Relaxed structures from a DFT study of interstitial H in amorphous Ga-Zn oxide (Ga:Zn = 1:1)

They can include metastable forms and reference structures, such as a clean host or a free molecule. Learned potentials proposed many of the starting structures, and made any amorphous part.

A periodic cell (Ga36HO90Zn36, charge +1), relaxed in r2SCAN:
163
Lattice="12.65 0 0 0 12.65 0 0 0 12.65" pbc="T T T"
O 5.38 3.46 0.135
O 7.841 7.174 0.132
O 7.19 10.086 0.219
Zn 10.693 0.083 0.448
O 10.149 9.157 0.354
O 5.531 0.419 0.496
Ga 6.51 8.401 0.557
Ga 3.88 12.256 0.741
Ga 9.12 2.87 0.808
O 11.005 6.302 0.768
Ga 3.912 4.248 0.921
O 4.252 10.463 0.938
Zn 7.168 12.06 0.909
O 10.673 1.905 1.091
Ga 6.077 2.083 1.101
O 2.573 2.982 1.136
Zn 9.503 7.476 1.086
Zn 2.537 9.451 1.131
O 1.196 6.004 1.231
Zn 11.673 9.846 1.196
O 0.87 10.552 1.249
O 7.817 1.7 1.475
Ga 12.193 5.618 1.977
O 3.997 5.673 2.048
O 11.257 11.715 2.033
O 0.566 1.126 2.281
O 3.336 0.29 2.381
O 9.143 3.901 2.374
O 6.186 8.379 2.391
Ga 0.422 11.939 2.411
Ga 2.312 1.789 2.512
Ga 11.717 2.277 2.511
Ga 2.377 6.438 2.548
O 12.499 3.921 2.636
O 2.301 8.281 2.643
O 5.319 2.487 2.773
Zn 5.413 6.666 2.888
O 9.086 7.211 3.014
O 6.439 11.894 2.977
O 11.524 9.127 3.095
Zn 5.314 10.159 3.101
Zn 5.041 0.573 3.34
Ga 8.575 5.357 3.296
O 6.696 5.26 3.436
Zn 8.659 2.248 3.575
Zn 10.495 10.857 3.586
O 11.892 6.391 3.672
Zn 0.73 9.234 3.698
O 8.708 10.259 3.744
Zn 7.725 8.627 3.775
O 9.193 0.443 4.026
Ga 10.667 7.727 3.971
O 0.89 11.194 4.024
Ga 6.013 3.615 4.1
O 10.875 2.348 4.188
O 2.199 2.441 4.201
Zn 1.035 3.934 4.242
O 2.048 5.635 4.178
O 3.746 10.399 4.186
Ga 7.883 11.837 4.173
Zn 3.165 8.641 4.495
O 4.469 7.14 4.632
H 6.948 6.328 4.734
Zn 10.946 4.185 4.949
O 9.371 5.165 4.916
O 6.264 9.486 4.898
O 7.377 2.784 4.968
O 4.376 0.779 5.166
O 4.549 3.848 5.2
Ga 10.643 0.853 5.34
Zn 0.543 6.461 5.259
O 7.293 7.092 5.262
O 1.405 8.299 5.281
O 11.081 11.617 5.291
Zn 3.616 5.548 5.437
Ga 3.507 2.373 5.485
Zn 3.481 11.583 5.613
O 10.532 8.354 5.7
Ga 0.327 11.771 5.691
O 12.623 4.465 5.766
Ga 5.697 7.955 5.78
O 12.509 0.97 6.036
O 7.397 12.136 5.994
Zn 5.737 0.479 6.485
Zn 8.305 5.758 6.455
Zn 6.54 10.438 6.546
O 1.967 12.215 6.631
Zn 10.77 10.152 6.668
O 9.653 1.296 6.86
Zn 7.261 3.206 6.967
O 2.603 2.479 7.13
O 6.689 5.034 7.08
Zn 0.97 8.587 7.145
O 0.119 10.437 7.117
O 4.888 11.373 7.092
O 3.03 5.578 7.248
O 12.574 6.843 7.193
Ga 1.231 1.202 7.261
Ga 10.813 7.375 7.276
O 4.94 8.141 7.381
Ga 8.634 12.517 7.415
Zn 0.074 4.884 7.643
O 9.771 5.971 7.588
O 6.111 1.855 7.667
O 9.424 10.935 7.737
O 7.24 9.322 7.87
Ga 2.995 4.032 8.277
Zn 3.394 7.215 8.25
Zn 10.133 2.255 8.521
O 10.476 8.694 8.504
Ga 1.102 11.221 8.573
O 2.086 8.573 8.666
O 0.577 0.423 8.847
O 8.574 3.425 8.818
Zn 5.964 5.324 8.776
O 11.41 3.789 8.858
Ga 8.779 9.457 8.864
Ga 4.481 11.135 8.861
O 1.334 4.213 8.975
Ga 6.021 8.419 9.013
O 7.87 0.133 9.08
O 4.53 4.082 9.243
Zn 9.842 4.966 9.189
Ga 6.339 1.12 9.324
O 2.75 11.524 9.308
O 4.978 6.878 9.574
O 5.072 12.597 9.836
O 10.489 0.949 9.861
O 5.046 9.74 9.893
O 7.668 8.147 9.98
O 0.379 10.296 10.02
Ga 0.053 3.71 10.196
Zn 11.303 9.419 10.173
Zn 3.26 0.443 10.361
Ga 12.181 0.699 10.417
Ga 1.431 8.591 10.443
O 9.482 10.31 10.442
Zn 9.186 12.359 10.447
Ga 7.822 3.557 10.53
O 7.07 5.255 10.461
O 6.368 2.421 10.616
O 9.866 6.233 10.675
O 3.22 2.281 10.792
Ga 4.688 3.334 10.94
O 2.417 7.048 10.886
Ga 8.093 6.687 10.999
O 12.33 7.988 11.057
O 0.301 2.202 11.165
Ga 4.186 6.683 11.223
O 12.599 5.054 11.416
Ga 11.439 6.47 11.601
Zn 4.294 9.695 11.662
O 9.06 3.486 11.807
O 2.326 9.598 11.795
O 12.08 12.19 11.823
O 3.622 4.988 11.858
Zn 1.11 11.19 11.877
Zn 1.654 5.702 11.994
O 2.498 0.016 12.225
Zn 1.919 2.006 12.195
Ga 8.897 10.209 12.212
O 4.959 7.917 12.345
O 8.917 12.084 12.459

A periodic cell (Ga36HO90Zn36, charge +1), relaxed in HSE06:
163
Lattice="12.65 0 0 0 12.65 0 0 0 12.65" pbc="T T T"
O 5.369 3.444 0.134
O 7.843 7.171 0.13
O 7.2 10.062 0.213
Zn 10.683 0.089 0.45
O 10.15 9.159 0.359
O 5.548 0.423 0.513
Ga 6.51 8.387 0.56
Ga 3.885 12.267 0.735
Ga 9.142 2.914 0.824
O 11.022 6.306 0.758
Ga 3.911 4.245 0.916
O 4.247 10.479 0.907
Zn 7.125 11.985 0.897
O 10.674 1.914 1.093
Ga 6.091 2.088 1.107
O 2.571 2.982 1.132
Zn 9.509 7.466 1.079
Zn 2.538 9.472 1.136
O 1.197 5.991 1.238
Zn 11.666 9.851 1.217
O 0.866 10.565 1.254
O 7.828 1.782 1.525
Ga 12.192 5.619 1.976
O 3.993 5.67 2.041
O 11.253 11.721 2.037
O 0.567 1.127 2.286
O 3.34 0.299 2.367
O 9.203 3.945 2.378
O 6.189 8.373 2.392
Ga 0.414 11.943 2.414
Ga 2.312 1.79 2.505
Ga 11.72 2.277 2.51
Ga 2.378 6.439 2.543
O 12.483 3.926 2.647
O 2.298 8.278 2.638
O 5.314 2.485 2.767
Zn 5.415 6.656 2.889
O 9.097 7.213 3.016
O 6.436 11.885 2.992
O 11.523 9.138 3.107
Zn 5.334 10.146 3.154
Zn 5.037 0.575 3.336
Ga 8.585 5.364 3.311
O 6.706 5.253 3.429
Zn 8.641 2.229 3.54
Zn 10.49 10.868 3.596
O 11.894 6.408 3.658
Zn 0.731 9.245 3.702
O 8.703 10.262 3.746
Zn 7.732 8.622 3.775
O 9.187 0.435 4.043
Ga 10.671 7.736 3.97
O 0.879 11.205 4.027
Ga 6.009 3.614 4.084
O 10.879 2.326 4.181
O 2.209 2.45 4.188
Zn 1.042 3.942 4.235
O 2.052 5.642 4.173
O 3.749 10.378 4.205
Ga 7.881 11.832 4.184
Zn 3.156 8.62 4.492
O 4.475 7.134 4.635
H 6.948 6.316 4.724
O 7.377 2.793 4.943
Zn 10.944 4.165 4.912
O 9.381 5.17 4.926
O 6.276 9.469 4.917
O 4.378 0.778 5.165
O 4.551 3.838 5.191
Zn 0.534 6.464 5.248
O 7.287 7.076 5.25
Ga 10.638 0.851 5.347
O 1.398 8.3 5.282
O 11.082 11.621 5.301
Zn 3.617 5.538 5.434
Ga 3.505 2.367 5.476
Zn 3.482 11.582 5.616
O 12.614 4.473 5.747
O 10.53 8.358 5.697
Ga 0.323 11.778 5.694
Ga 5.703 7.938 5.782
O 12.505 0.971 6.046
O 7.395 12.128 6.003
Zn 5.727 0.461 6.492
Zn 8.304 5.757 6.455
Zn 6.541 10.431 6.559
O 1.963 12.222 6.618
Zn 10.772 10.161 6.684
O 9.654 1.287 6.868
Zn 7.229 3.196 6.939
O 2.602 2.474 7.119
O 6.697 5.022 7.091
Zn 0.956 8.581 7.148
O 0.127 10.445 7.122
O 4.886 11.363 7.096
O 3.042 5.575 7.248
O 12.552 6.842 7.183
Ga 1.233 1.196 7.26
Ga 10.8 7.383 7.271
O 4.961 8.126 7.386
Ga 8.629 12.518 7.42
Zn 0.062 4.88 7.624
O 9.729 6.022 7.622
O 6.115 1.837 7.665
O 9.414 10.938 7.743
O 7.241 9.326 7.889
Ga 2.994 4.03 8.266
Zn 3.406 7.215 8.255
Zn 10.123 2.254 8.534
O 10.478 8.713 8.49
Ga 1.094 11.226 8.581
O 2.074 8.552 8.667
O 0.577 0.424 8.847
O 8.577 3.426 8.841
O 11.407 3.798 8.85
Zn 5.962 5.313 8.787
O 1.328 4.198 8.947
Ga 8.78 9.458 8.87
Ga 4.479 11.133 8.862
Ga 6.025 8.421 9.024
O 7.872 0.141 9.084
O 4.519 4.079 9.243
Zn 9.836 4.968 9.185
Ga 6.343 1.122 9.327
O 2.75 11.531 9.287
O 4.984 6.88 9.581
O 5.077 12.595 9.825
O 10.493 0.942 9.864
O 5.039 9.739 9.888
O 7.672 8.145 9.983
O 0.38 10.298 10.021
Ga 0.055 3.72 10.178
Zn 11.309 9.413 10.163
Zn 3.271 0.441 10.359
Ga 12.182 0.708 10.417
Ga 1.431 8.586 10.444
O 9.482 10.305 10.446
Zn 9.186 12.354 10.449
Ga 7.819 3.561 10.539
O 7.074 5.256 10.468
O 6.364 2.429 10.608
O 9.866 6.23 10.683
O 3.225 2.28 10.787
Ga 4.684 3.334 10.938
O 2.427 7.053 10.899
Ga 8.096 6.687 10.999
O 12.331 7.979 11.041
O 0.305 2.215 11.144
Ga 4.19 6.681 11.225
O 12.61 5.063 11.393
Ga 11.443 6.466 11.592
Zn 4.281 9.684 11.659
O 9.049 3.487 11.816
O 2.313 9.594 11.793
O 12.085 12.208 11.825
O 3.633 4.989 11.859
Zn 1.112 11.195 11.882
Zn 1.655 5.711 11.998
O 2.51 0.023 12.216
Zn 1.92 2.01 12.183
Ga 8.906 10.205 12.212
O 4.967 7.913 12.342
O 8.905 12.076 12.466

A periodic cell (Ga36HO90Zn36, charge +1), relaxed in r2SCAN:
163
Lattice="12.65 0 0 0 12.65 0 0 0 12.65" pbc="T T T"
O 5.376 3.423 0.127
O 7.86 7.127 0.107
O 7.181 9.996 0.145
O 10.148 9.171 0.332
Zn 10.633 0.132 0.44
O 5.631 0.475 0.57
Ga 6.516 8.322 0.572
O 11.193 6.534 0.662
Ga 3.918 12.317 0.696
Ga 9.259 3.16 0.843
O 4.273 10.517 0.826
Ga 3.923 4.222 0.941
Zn 7.008 11.809 0.889
Zn 9.544 7.427 1.031
O 10.651 1.945 1.096
O 2.576 2.955 1.106
Zn 2.575 9.492 1.146
Ga 6.176 2.154 1.188
O 1.172 5.937 1.248
Zn 11.684 9.838 1.167
O 0.888 10.561 1.227
O 7.892 2.284 1.798
O 9.664 4.587 1.928
Ga 12.075 5.554 1.932
O 11.258 11.728 1.988
O 4.005 5.649 2.063
O 3.324 0.26 2.343
O 0.569 1.123 2.276
O 6.202 8.327 2.396
Ga 0.421 11.941 2.383
Ga 2.321 1.776 2.491
Ga 11.718 2.261 2.505
Ga 2.373 6.417 2.525
O 12.524 3.892 2.624
O 2.348 8.268 2.621
O 5.227 2.447 2.776
Zn 5.516 6.552 2.923
O 9.178 7.236 2.961
O 6.427 11.826 2.971
O 6.743 5.061 3.144
O 11.603 9.165 3.07
Ga 8.592 5.39 3.18
Zn 5.363 10.06 3.194
Zn 5.026 0.52 3.314
Zn 10.49 10.883 3.534
Zn 8.597 2.16 3.72
O 11.858 6.346 3.657
Zn 0.816 9.257 3.671
O 8.727 10.221 3.699
Zn 7.832 8.55 3.798
Ga 10.726 7.773 3.902
O 9.183 0.347 4.031
Ga 6.016 3.589 4.05
O 0.927 11.216 3.996
O 10.764 2.326 4.125
O 2.212 2.437 4.178
Zn 1.062 3.944 4.197
O 2.062 5.65 4.191
O 3.736 10.358 4.169
Ga 7.867 11.755 4.18
Zn 3.243 8.565 4.497
O 4.54 7.076 4.633
O 9.186 4.744 4.771
Zn 10.945 4.212 4.888
O 6.267 9.443 4.917
O 7.219 2.617 5.018
O 4.355 0.743 5.14
O 7.568 7.119 5.141
O 4.56 3.852 5.19
Zn 0.524 6.473 5.216
Ga 10.64 0.831 5.311
O 1.447 8.291 5.256
O 11.102 11.603 5.252
Ga 3.531 2.362 5.443
Zn 3.613 5.534 5.439
Ga 5.973 7.749 5.63
Zn 3.457 11.563 5.583
O 12.613 4.445 5.709
O 10.618 8.353 5.654
Ga 0.329 11.77 5.654
O 12.508 0.986 5.971
O 7.368 12.088 5.987
Zn 8.278 5.709 6.238
Zn 5.749 0.484 6.43
Zn 6.463 10.402 6.537
Zn 10.766 10.128 6.594
O 1.949 12.217 6.612
O 9.654 1.237 6.838
Zn 7.173 3.209 6.971
O 2.612 2.475 7.095
O 6.696 5.058 7.091
Zn 0.962 8.6 7.095
O 0.107 10.439 7.096
O 4.833 11.358 7.079
Ga 1.216 1.214 7.212
O 12.584 6.832 7.167
Ga 10.797 7.338 7.219
O 3.207 5.591 7.332
O 5.175 7.818 7.292
O 9.832 5.843 7.359
H 4.682 6.98 7.364
Ga 8.629 12.463 7.391
Zn 0.009 4.851 7.578
O 6.03 1.832 7.676
O 9.397 10.86 7.662
O 7.088 9.453 8.012
Ga 3.04 3.958 8.271
Zn 10.12 2.225 8.486
O 10.393 8.608 8.482
Ga 1.074 11.259 8.54
Zn 2.897 6.877 8.735
O 2.025 8.572 8.658
O 0.564 0.459 8.809
O 8.559 3.397 8.77
O 11.419 3.763 8.803
Zn 5.994 5.281 8.806
Ga 8.73 9.446 8.835
Ga 4.457 11.106 8.848
O 1.362 4.281 8.91
O 7.863 0.104 9.048
Zn 9.807 4.956 9.04
Ga 6.002 8.356 9.094
Ga 6.316 1.06 9.305
O 4.549 4.056 9.278
O 2.726 11.52 9.284
O 4.941 6.831 9.591
O 10.482 0.898 9.803
O 7.672 8.057 9.943
O 4.921 9.653 9.854
O 5.075 12.525 9.873
O 0.339 10.364 10.005
Ga 0.078 3.728 10.128
Zn 11.27 9.454 10.073
Zn 3.243 0.434 10.319
Ga 12.166 0.712 10.399
Ga 1.379 8.653 10.43
O 9.448 10.315 10.399
Ga 7.849 3.49 10.504
O 7.075 5.184 10.491
Zn 9.14 12.393 10.472
O 6.385 2.357 10.6
O 9.874 6.149 10.603
O 3.218 2.273 10.742
O 2.416 7 10.749
Ga 4.728 3.261 10.949
O 12.308 8.002 10.903
Ga 8.117 6.619 10.986
O 0.313 2.224 11.104
O 12.627 5.074 11.341
Ga 4.201 6.645 11.27
Ga 11.461 6.486 11.488
Zn 4.267 9.689 11.647
O 9.103 3.264 11.729
O 2.285 9.566 11.793
O 12.076 12.248 11.84
O 3.589 4.993 11.899
Zn 1.097 11.217 11.883
Zn 1.652 5.699 12.026
O 2.516 0.034 12.192
Zn 1.913 2.018 12.159
Ga 8.909 10.207 12.183
O 4.943 7.907 12.353
O 8.849 12.079 12.47

A periodic cell (Ga36HO90Zn36, charge +1), relaxed in HSE06:
163
Lattice="12.65 0 0 0 12.65 0 0 0 12.65" pbc="T T T"
O 5.363 3.414 0.122
O 7.864 7.139 0.099
O 7.191 9.995 0.151
O 10.152 9.168 0.33
Zn 10.639 0.139 0.44
O 5.63 0.469 0.572
Ga 6.521 8.325 0.57
O 11.188 6.5 0.657
Ga 3.921 12.316 0.697
O 4.26 10.52 0.815
Ga 9.248 3.159 0.851
Ga 3.918 4.223 0.934
Zn 7.02 11.815 0.883
Zn 9.55 7.418 1.03
O 10.647 1.951 1.103
O 2.573 2.957 1.105
Ga 6.168 2.15 1.178
O 1.185 5.934 1.248
Zn 2.565 9.504 1.151
Zn 11.671 9.847 1.189
O 0.881 10.575 1.231
O 7.885 2.254 1.78
O 9.621 4.574 1.945
Ga 12.1 5.572 1.936
O 11.255 11.735 1.995
O 4.002 5.647 2.056
O 3.328 0.272 2.335
O 0.568 1.126 2.282
O 6.203 8.326 2.391
Ga 0.412 11.946 2.389
Ga 2.319 1.777 2.487
Ga 11.718 2.265 2.502
Ga 2.379 6.419 2.526
O 12.498 3.904 2.642
O 2.337 8.266 2.618
O 5.235 2.447 2.769
Zn 5.514 6.551 2.92
O 9.186 7.24 2.961
O 6.43 11.828 2.98
O 6.741 5.062 3.147
O 11.594 9.178 3.082
Ga 8.584 5.399 3.199
Zn 5.372 10.062 3.207
Zn 5.026 0.526 3.312
Zn 10.481 10.899 3.547
O 11.883 6.384 3.638
Zn 8.586 2.123 3.692
Zn 0.806 9.264 3.678
O 8.723 10.22 3.715
Zn 7.83 8.547 3.793
Ga 10.724 7.78 3.904
Ga 6.015 3.59 4.039
O 0.915 11.225 3.999
O 9.18 0.327 4.052
O 10.764 2.303 4.12
O 2.22 2.448 4.166
Zn 1.067 3.953 4.196
O 2.069 5.654 4.189
O 3.74 10.347 4.174
Ga 7.858 11.744 4.195
Zn 3.23 8.559 4.494
O 4.538 7.08 4.631
O 9.211 4.795 4.785
Zn 10.945 4.183 4.858
O 6.27 9.444 4.926
O 7.236 2.637 4.991
O 4.358 0.747 5.14
O 7.549 7.113 5.123
O 4.562 3.842 5.181
Zn 0.521 6.476 5.21
Ga 10.64 0.827 5.324
O 1.44 8.296 5.259
O 11.107 11.607 5.265
Ga 3.529 2.36 5.436
Zn 3.622 5.531 5.438
Ga 5.967 7.753 5.621
Zn 3.456 11.563 5.578
O 12.605 4.455 5.695
O 10.616 8.355 5.654
Ga 0.328 11.777 5.659
O 12.507 0.987 5.983
O 7.362 12.086 5.997
Zn 8.272 5.728 6.246
Zn 5.726 0.459 6.452
Zn 6.467 10.398 6.549
Zn 10.768 10.133 6.607
O 1.949 12.224 6.598
O 9.656 1.229 6.845
Zn 7.157 3.199 6.945
O 2.613 2.473 7.087
O 6.705 5.043 7.101
Zn 0.952 8.598 7.097
O 0.116 10.448 7.103
O 4.828 11.344 7.08
Ga 1.223 1.206 7.213
O 12.57 6.833 7.16
Ga 10.791 7.345 7.217
O 3.218 5.594 7.333
O 5.197 7.799 7.293
O 9.802 5.882 7.393
H 4.71 6.963 7.365
Ga 8.624 12.464 7.393
Zn -0.001 4.85 7.565
O 6.043 1.816 7.675
O 9.387 10.862 7.663
O 7.092 9.451 8.023
Ga 3.039 3.962 8.26
Zn 10.114 2.224 8.498
O 10.399 8.627 8.469
Ga 1.065 11.257 8.554
Zn 2.924 6.893 8.735
O 2.012 8.565 8.662
O 0.566 0.455 8.808
O 8.564 3.394 8.793
O 11.419 3.769 8.799
Zn 5.994 5.269 8.813
Ga 8.733 9.446 8.836
Ga 4.451 11.101 8.847
O 1.359 4.269 8.886
Zn 9.804 4.954 9.044
O 7.867 0.108 9.051
Ga 6.009 8.359 9.101
Ga 6.325 1.061 9.307
O 4.536 4.055 9.279
O 2.724 11.524 9.269
O 4.948 6.835 9.593
O 10.489 0.894 9.808
O 4.918 9.653 9.848
O 7.677 8.051 9.938
O 5.079 12.524 9.853
O 0.337 10.359 10.012
Ga 0.083 3.734 10.112
Zn 11.272 9.438 10.074
Zn 3.258 0.427 10.324
Ga 12.171 0.722 10.397
Ga 1.375 8.646 10.431
O 9.446 10.303 10.403
Ga 7.846 3.491 10.512
O 7.081 5.185 10.495
Zn 9.151 12.378 10.463
O 6.38 2.362 10.592
O 9.874 6.148 10.611
O 3.224 2.268 10.743
O 2.43 7.006 10.752
Ga 4.724 3.258 10.944
O 12.309 7.989 10.905
Ga 8.119 6.62 10.986
O 0.321 2.234 11.085
O 12.641 5.08 11.32
Ga 4.208 6.645 11.269
Ga 11.462 6.474 11.487
Zn 4.253 9.674 11.644
O 9.084 3.267 11.745
O 2.274 9.557 11.795
O 12.088 12.266 11.839
O 3.597 5 11.9
Zn 1.099 11.219 11.889
Zn 1.658 5.706 12.019
Zn 1.917 2.016 12.15
O 2.527 0.034 12.188
Ga 8.913 10.2 12.186
O 4.957 7.904 12.345
O 8.861 12.068 12.467

A periodic cell (Ga36HO90Zn36, charge -1), relaxed in r2SCAN:
163
Lattice="12.65 0 0 0 12.65 0 0 0 12.65" pbc="T T T"
O 5.402 3.474 0.125
O 7.883 7.197 0.055
O 7.178 10.041 0.161
O 10.204 9.201 0.331
O 5.584 0.483 0.438
Zn 10.67 0.14 0.456
Ga 6.522 8.35 0.569
O 11.142 6.478 0.691
Ga 3.909 12.34 0.739
Ga 9.243 3.144 0.83
Ga 3.952 4.282 0.939
Zn 7.077 11.91 0.925
Zn 9.546 7.491 1.04
O 4.252 10.531 0.974
O 10.646 1.95 1.12
Ga 6.125 2.124 1.123
O 2.604 3.006 1.125
Zn 2.53 9.473 1.196
O 1.181 5.933 1.264
Zn 11.675 9.875 1.278
O 0.895 10.606 1.269
O 7.882 2.108 1.623
O 9.594 4.486 2.004
Ga 12.096 5.583 1.977
O 11.28 11.791 2.033
O 4.003 5.669 2.113
O 0.564 1.165 2.329
O 3.337 0.348 2.373
O 6.117 8.339 2.366
Ga 0.436 11.973 2.446
Ga 2.304 1.851 2.526
Ga 11.674 2.288 2.562
O 12.513 3.895 2.625
Ga 2.346 6.411 2.57
O 2.352 8.257 2.682
O 5.284 2.503 2.756
O 6.452 12.015 2.835
O 9.114 7.309 2.93
Zn 5.496 6.617 3.009
Zn 5.218 10.182 3.007
Ga 8.64 5.448 3.2
O 11.599 9.226 3.153
Zn 5.058 0.599 3.349
O 6.78 5.172 3.263
O 8.74 10.156 3.428
Zn 8.534 1.83 3.471
O 11.956 6.529 3.584
Zn 10.408 10.974 3.555
Zn 7.662 8.603 3.825
Zn 0.807 9.249 3.769
Ga 10.655 7.799 3.918
Ga 6.077 3.625 4.049
O 9.084 0.13 4.119
O 10.667 2.23 4.148
O 0.941 11.246 4.053
O 2.203 2.503 4.219
O 1.99 5.605 4.205
O 3.669 10.331 4.176
Ga 7.673 11.462 4.234
Zn 0.907 3.919 4.289
Zn 3.302 8.536 4.603
O 6.408 10.017 4.598
O 7.467 2.738 4.802
O 9.461 5.351 4.796
O 4.569 7.033 4.755
O 4.382 0.771 5.168
O 4.617 3.838 5.183
Zn 0.437 6.466 5.223
O 1.473 8.26 5.321
O 11.114 11.585 5.294
Ga 10.516 0.751 5.356
Zn 10.607 3.928 5.35
Zn 3.543 5.459 5.388
O 7.472 7.507 5.379
Ga 3.546 2.382 5.468
Zn 3.421 11.583 5.549
O 12.447 4.446 5.745
O 10.62 8.367 5.691
Ga 0.321 11.814 5.7
O 12.434 1.01 6.062
Ga 5.869 7.146 6.129
O 7.325 12.001 6.075
Zn 8.281 5.9 6.209
Zn 5.739 0.391 6.508
Zn 6.211 10.085 6.458
H 9.565 3.487 6.575
Zn 10.812 10.118 6.64
O 1.953 12.297 6.61
Zn 7.98 2.748 6.725
O 9.527 1.133 6.902
O 6.472 5.592 6.962
O 4.759 11.333 7.046
O 2.616 2.526 7.106
O 0.164 10.452 7.125
Ga 1.205 1.266 7.239
O 3.101 5.639 7.245
O 12.531 6.824 7.19
Zn 0.949 8.561 7.154
Ga 10.756 7.356 7.262
O 5.046 8.285 7.323
O 6.391 1.879 7.489
Ga 8.505 12.319 7.455
Zn 0.036 4.857 7.597
O 9.607 6.038 7.573
O 9.553 10.909 7.792
O 7.116 9.758 8.102
Zn 3.453 7.318 8.205
Ga 3.014 4.087 8.255
Zn 10.143 2.216 8.497
O 10.454 8.652 8.53
Ga 1.1 11.262 8.58
O 2.097 8.603 8.665
O 0.588 0.475 8.846
O 8.575 3.397 8.837
O 11.413 3.777 8.845
Zn 5.986 5.348 8.758
Ga 4.464 11.184 8.837
O 1.334 4.218 8.914
Ga 8.776 9.493 8.861
O 7.862 0.111 9.139
Zn 9.817 4.948 9.089
Ga 6.017 8.541 9.056
Ga 6.397 1.221 9.203
O 4.556 4.108 9.22
O 2.735 11.552 9.339
O 4.971 6.955 9.549
O 5.019 0.12 9.605
O 10.501 0.947 9.868
O 7.692 8.106 9.861
O 4.977 9.816 9.943
O 0.378 10.347 10.034
Zn 11.298 9.46 10.147
Ga 0.072 3.736 10.166
Zn 3.248 0.518 10.31
Ga 12.192 0.729 10.426
O 7.073 5.262 10.427
Ga 1.439 8.623 10.444
Ga 7.827 3.56 10.527
O 9.477 10.327 10.464
Zn 9.178 12.388 10.492
O 6.353 2.449 10.567
O 9.887 6.19 10.631
O 3.206 2.348 10.774
Ga 4.698 3.369 10.936
Ga 8.13 6.692 10.933
O 2.405 7.07 10.911
O 12.343 8.004 10.95
O 0.318 2.239 11.156
Ga 4.18 6.716 11.197
O 12.635 5.082 11.372
Ga 11.47 6.499 11.526
O 9.104 3.387 11.736
Zn 4.267 9.718 11.714
O 2.305 9.612 11.839
O 3.659 5.02 11.862
Zn 1.115 11.226 11.908
O 12.097 12.25 11.852
Zn 1.658 5.738 12.053
O 2.537 0.06 12.201
Zn 1.931 2.049 12.196
Ga 8.918 10.23 12.241
O 4.971 7.939 12.313
O 8.881 12.105 12.508
